Relaxed structures: Fd-3m MgAl2O4(110) on P31c Ge3N4(10-10)

1 cell of MgAl2O4(110) on 1 of Ge3N4(10-10), with [1-10] along [0001]; the film is strained by +4.1% and +1.8% in the plane and −1.2% along its normal. The learned potential PET-MAD placed the film on the substrate, for up to three pairs of terminations. DFT then relaxed up to 6 Å on each side of the interface, with the rest of the substrate held and the rest of the film rigid, and the same atoms of each slab alone.

The interface (28 Al, 36 Ge, 14 Mg, 48 N and 56 O atoms), relaxed in r2SCAN+rVV10:
182
Lattice="5.9356 0 0 0 8.2073 0 0 0 56" pbc="T T F"
Ge 5.858 0.799 7.576
N 1.714 1.063 7.722
N 2.252 4.078 7.931
N 4.511 1.734 8.207
N 0.108 7.285 8.158
Ge 2.747 2.467 8.271
N 3.145 6.63 8.548
Ge 1.814 7.738 8.818
Ge 2.812 4.948 9.394
Ge 4.748 6.827 9.38
Ge 4.685 1.698 10.119
N 4.598 5.161 10.106
N 3.068 2.528 10.221
N 1.698 0.004 10.593
N 0.208 2.604 10.628
N 4.726 8.18 10.627
N 1.564 5.278 10.77
Ge 5.91 4.372 11.107
Ge 1.727 1.727 11.173
Ge 1.751 6.816 11.755
Ge 4.731 7.851 12.399
N 0.26 6.886 12.817
N 3.227 6.915 12.834
N 5.563 4.104 12.931
N 1.616 1.777 13.003
N 4.583 1.226 13.321
Ge 5.935 2.436 13.611
Ge 5.935 5.526 14.035
Ge 2.967 1.423 14.196
Ge 2.967 6.54 14.62
N 1.616 5.329 14.91
N 4.583 5.88 15.228
N 2.595 0 15.3
N 0.26 2.811 15.397
N 3.227 2.782 15.414
Ge 1.762 3.767 15.868
Ge 4.73 2.712 16.478
Ge 2.967 0.245 17.084
Ge 4.73 5.831 17.06
N 4.583 1.101 17.351
N 1.767 4.104 17.669
N 4.735 4.104 17.669
N 0.26 6.717 17.686
N 3.227 6.717 17.653
N 1.616 1.101 17.988
Ge 5.935 0.245 18.255
Ge 1.762 5.831 18.279
Ge 1.762 2.712 18.861
Ge 4.73 3.767 19.47
N 0.26 2.782 19.924
N 3.227 2.811 19.941
N 5.563 0 20.039
N 1.616 5.88 20.111
N 4.583 5.329 20.429
Ge 5.935 6.54 20.718
Ge 5.935 1.423 21.143
Ge 2.967 5.526 21.304
Ge 2.967 2.436 21.728
N 1.616 1.226 22.018
N 4.583 1.777 22.336
N 2.595 4.104 22.408
N 0.26 6.915 22.505
N 3.227 6.886 22.522
Ge 1.763 7.87 22.932
Ge 4.733 6.822 23.613
Ge 4.698 1.741 24.168
Ge 2.945 4.367 24.209
N 4.525 5.28 24.611
N 1.767 0.044 24.696
N 3.187 2.613 24.725
N 0.171 2.727 24.731
N 4.785 0.011 24.828
N 1.576 5.173 25.142
Ge 1.643 1.801 25.22
Ge 5.841 4.375 25.615
Ge 1.79 6.829 25.852
Ge 4.928 7.71 26.616
N 1.582 1.946 27.053
N 0.485 6.885 27.118
N 3.139 7.246 27.084
N 5.284 4.034 27.329
Ge 2.854 0.861 27.715
N 4.714 0.924 27.928
Ge 5.862 2.453 27.868
Al 1.761 6.665 28.63
O 1.857 4.829 28.779
O 1.95 0.263 29.077
O 0.209 2.753 29.746
Mg 4.772 7.709 29.836
Al 3.163 4.601 30.036
Al 0.46 4.661 29.957
O 0.465 6.551 30.027
O 3.359 2.798 30.064
O 3.205 6.484 30.066
Mg 1.802 1.727 30.253
O 4.844 4.521 31.028
Al 4.724 2.575 31.248
O 1.778 4.753 31.324
Al 1.834 6.718 31.403
O 4.783 0.664 31.452
O 1.815 0.42 31.63
O 0.158 2.476 32.699
Mg 4.806 5.691 32.691
Al 0.327 0.537 32.787
Al 3.314 0.543 32.799
O 3.493 2.478 32.791
Mg 1.823 3.557 32.843
O 0.504 6.825 32.808
O 3.151 6.82 32.812
O 1.829 0.445 34.046
O 4.799 0.67 34.045
Al 4.798 2.61 34.191
Al 1.83 6.713 34.191
O 4.797 4.549 34.335
O 1.831 4.774 34.336
Mg 1.831 1.627 35.599
O 0.176 2.737 35.599
O 3.486 2.736 35.598
Al 0.346 4.662 35.599
Al 3.314 4.661 35.599
O 0.516 6.586 35.6
O 3.143 6.586 35.599
Mg 4.796 7.696 35.599
O 4.797 4.548 36.863
O 1.831 4.774 36.862
Al 4.798 2.609 37.007
Al 1.83 6.713 37.008
O 1.83 0.446 37.152
O 4.798 0.67 37.153
Al 0.346 0.557 38.416
Al 3.314 0.558 38.416
O 0.175 2.482 38.416
O 3.484 2.483 38.416
Mg 1.829 3.592 38.416
Mg 4.799 5.731 38.416
O 0.518 6.839 38.415
O 3.144 6.841 38.416
O 1.829 0.445 39.68
O 4.799 0.67 39.679
Al 4.798 2.61 39.824
Al 1.83 6.713 39.824
O 4.797 4.549 39.969
O 1.831 4.774 39.97
Mg 1.831 1.627 41.233
O 0.176 2.737 41.232
O 3.486 2.736 41.232
Al 0.346 4.662 41.233
Al 3.314 4.661 41.233
O 0.516 6.586 41.233
O 3.143 6.586 41.233
Mg 4.796 7.696 41.232
O 4.797 4.548 42.497
O 1.831 4.774 42.495
Al 4.798 2.609 42.641
Al 1.83 6.713 42.641
O 1.83 0.446 42.786
O 4.798 0.67 42.786
Al 0.347 0.593 44.049
Al 3.314 0.593 44.049
O 0.155 2.479 44.037
O 3.504 2.479 44.036
Mg 1.83 3.503 43.999
O 0.501 6.852 44.019
O 3.159 6.851 44.018
Mg 4.799 5.702 44.067
O 1.83 0.432 45.332
O 4.798 0.669 45.349
Al 1.829 6.75 45.332
O 1.828 4.827 45.43
Al 4.799 2.564 45.616
O 4.799 4.598 45.758
Al 0.502 4.556 46.694
Al 3.16 4.557 46.689
O 0.296 2.785 46.769
O 3.364 2.786 46.766
O 0.451 6.514 46.781
O 3.211 6.509 46.773
Mg 4.795 7.616 46.776
Mg 1.833 1.561 47.114
O 1.832 4.865 48.025
Al 1.835 6.688 47.966
O 1.847 0.1 48.429

The strained slab of Fd-3m MgAl2O4(110) alone (28 Al, 14 Mg and 56 O atoms), relaxed in r2SCAN+rVV10:
98
Lattice="5.9356 0 0 0 8.2073 0 0 0 33.6" pbc="T T F"
O 1.835 0.099 6.788
O 1.827 4.867 7.186
Al 1.828 6.687 7.246
Mg 1.828 1.567 8.087
O 0.29 2.786 8.449
O 0.455 6.518 8.444
O 3.198 6.516 8.448
Mg 4.793 7.611 8.44
O 3.363 2.787 8.45
Al 0.5 4.553 8.519
Al 3.152 4.553 8.52
O 4.795 4.606 9.457
Al 4.795 2.568 9.601
O 1.825 4.828 9.784
O 1.826 0.439 9.884
O 4.794 0.668 9.864
Al 1.826 6.753 9.874
Mg 4.793 5.71 11.148
Al 0.344 0.597 11.167
Al 3.307 0.597 11.167
O 0.148 2.485 11.178
O 3.503 2.485 11.178
Mg 1.825 3.509 11.218
O 0.498 6.856 11.195
O 3.153 6.857 11.196
O 1.825 0.451 12.432
O 4.794 0.676 12.431
Al 4.793 2.616 12.576
Al 1.825 6.719 12.576
O 4.793 4.555 12.721
O 1.826 4.78 12.722
Mg 1.827 1.633 13.985
O 0.172 2.744 13.984
O 3.481 2.742 13.984
Al 0.342 4.668 13.985
Al 3.309 4.667 13.985
O 0.512 6.593 13.985
O 3.138 6.592 13.985
Mg 4.792 7.702 13.984
O 4.792 4.554 15.249
O 1.826 4.78 15.248
Al 4.793 2.615 15.393
Al 1.825 6.719 15.393
O 1.825 0.452 15.538
O 4.794 0.676 15.539
Al 0.341 0.563 16.802
Al 3.309 0.564 16.802
O 0.17 2.489 16.802
O 3.479 2.489 16.802
Mg 1.824 3.599 16.801
Mg 4.794 5.737 16.802
O 0.513 6.846 16.801
O 3.139 6.847 16.801
O 1.825 0.451 18.066
O 4.794 0.676 18.064
Al 4.793 2.616 18.21
Al 1.825 6.719 18.21
O 4.793 4.555 18.355
O 1.826 4.78 18.355
Mg 1.827 1.633 19.619
O 0.172 2.744 19.618
O 3.481 2.742 19.618
Al 0.342 4.668 19.618
Al 3.309 4.667 19.618
O 0.512 6.593 19.619
O 3.138 6.592 19.619
Mg 4.792 7.702 19.618
O 4.792 4.554 20.882
O 1.826 4.78 20.881
Al 4.793 2.615 21.027
Al 1.825 6.719 21.027
O 1.825 0.452 21.172
O 4.794 0.676 21.172
Al 0.342 0.599 22.434
Al 3.309 0.599 22.434
O 0.15 2.485 22.423
O 3.499 2.486 22.421
Mg 1.825 3.51 22.385
O 0.496 6.858 22.405
O 3.154 6.857 22.404
Mg 4.794 5.708 22.452
O 1.825 0.438 23.718
O 4.793 0.675 23.735
Al 1.825 6.756 23.718
O 1.823 4.833 23.816
Al 4.794 2.57 24.002
O 4.795 4.604 24.143
Al 0.497 4.562 25.079
Al 3.155 4.563 25.075
O 0.291 2.791 25.155
O 3.36 2.792 25.152
O 0.447 6.52 25.167
O 3.206 6.515 25.159
Mg 4.79 7.622 25.162
Mg 1.828 1.567 25.5
O 1.827 4.872 26.411
Al 1.83 6.694 26.352
O 1.842 0.106 26.815
